Relaxed structures from a DFT study of the aqueous cleavage of the Ge-Ge bond of GeH(GeH3)(SiH3)-GeH3 (a cluster model of SiGe) by HF2⁻; 3 further explicit waters

They can include metastable forms and fragments. Learned potentials proposed many of the starting structures.

The reactants' complex (2 F, 3 Ge, 17 H, 3 O and 1 Si atoms, charge -1, singlet), relaxed in B3LYP-D4 in a continuum of water:
26
pbc="F F F"
Si 1.512 0.584 2.285
Ge -0.341 0.906 0.812
Ge -1.156 3.201 0.95
Ge -2.156 -0.622 1.38
F -0.045 -0.128 -3.641
F 2.054 0.513 -3.004
O 2.943 -1.014 -0.918
O -1.178 -1.944 -2.095
O 0.741 -2.623 -0.252
H 1.909 -0.847 2.343
H 2.688 1.387 1.856
H 1.132 1.015 3.658
H 0.105 0.632 -0.639
H -0.061 4.214 0.55
H -1.603 3.522 2.392
H -2.368 3.41 0.016
H -2.945 -0.091 2.596
H -1.622 -2.027 1.734
H -3.136 -0.768 0.195
H 1.027 0.205 -3.314
H -0.78 -1.237 -2.665
H 2.623 -0.456 -1.659
H 0.023 -2.371 -0.886
H -1.927 -1.518 -1.651
H 0.392 -2.38 0.62
H 2.167 -1.562 -0.665

The products' complex (2 F, 3 Ge, 17 H, 3 O and 1 Si atoms, charge -1, singlet), relaxed in B3LYP-D4 in a continuum of water:
26
pbc="F F F"
Si -2.404 -1.033 -1.051
Ge -1.533 1.157 -0.674
Ge 0.846 1.691 -0.65
Ge 1.35 -1.953 -2.528
F -1.877 1.866 -2.422
F -1.255 0.343 1.372
O 0.482 -1.592 1.744
O 1.963 0.174 3.366
O -0.095 2.079 2.962
H -2.75 -1.243 -2.482
H -1.421 -2.069 -0.651
H -3.638 -1.222 -0.242
H -2.457 2.17 0.03
H 1.686 0.529 -0.091
H 1.339 2.012 -2.077
H 1.102 2.935 0.231
H 0.791 -3.198 -3.24
H 0.346 -0.797 -2.653
H 2.685 -1.545 -3.175
H -0.194 -0.887 1.56
H 0.902 -1.756 0.886
H 1.583 -2.28 -1.043
H 1.553 -0.52 2.803
H 1.322 0.916 3.295
H 0.244 2.771 2.374
H -0.569 1.451 2.355

An intermediate (2 F, 3 Ge, 17 H, 3 O and 1 Si atoms, charge -1, singlet), relaxed in B3LYP-D4 in a continuum of water:
26
pbc="F F F"
Si -1.142 2.329 2.42
Ge -0.121 1.021 0.696
Ge 1.717 -0.482 1.254
Ge -2.012 -1.887 1.659
F 0.856 2.371 -0.232
F 0.364 2.114 -4.414
O -1.246 -2.217 -1.663
O 1.278 -1.367 -2.298
O 1.676 1.285 -2.553
H -0.764 1.763 3.738
H -0.682 3.741 2.349
H -2.619 2.295 2.276
H -1.014 0.621 -0.49
H 1.983 -0.409 2.771
H 1.369 -1.932 0.875
H 2.987 -0.046 0.497
H -3.288 -1.399 2.497
H -1.216 -2.411 2.946
H -1.313 -0.41 1.762
H 1.887 -1.764 -1.658
H -1.387 -3.133 -1.95
H -1.509 -2.214 -0.707
H 1.51 0.313 -2.415
H 0.378 -1.671 -2.02
H 0.901 1.763 -3.627
H 1.407 1.725 -1.714
